Relaxed structures from a DFT study of gaseous RhCp; name: (cyclopentadienyl)rhodium

They can include metastable forms and fragments. An ion may have rearranged or come apart. Learned potentials proposed many of the starting structures.

The anion of RhCp (5 C, 5 H and 1 Rh atoms, charge -1, quartet), relaxed in ωB97X-D3(BJ):
11
pbc="F F F"
Rh -1.136 -1.099 -0.847
C -0.809 0.838 0.373
C -0.331 -0.254 1.149
C 0.759 -0.844 0.453
C 0.956 -0.118 -0.754
C -0.013 0.922 -0.803
H -1.629 1.491 0.634
H -0.724 -0.576 2.103
H 1.34 -1.693 0.785
H 1.711 -0.318 -1.5
H -0.123 1.651 -1.593
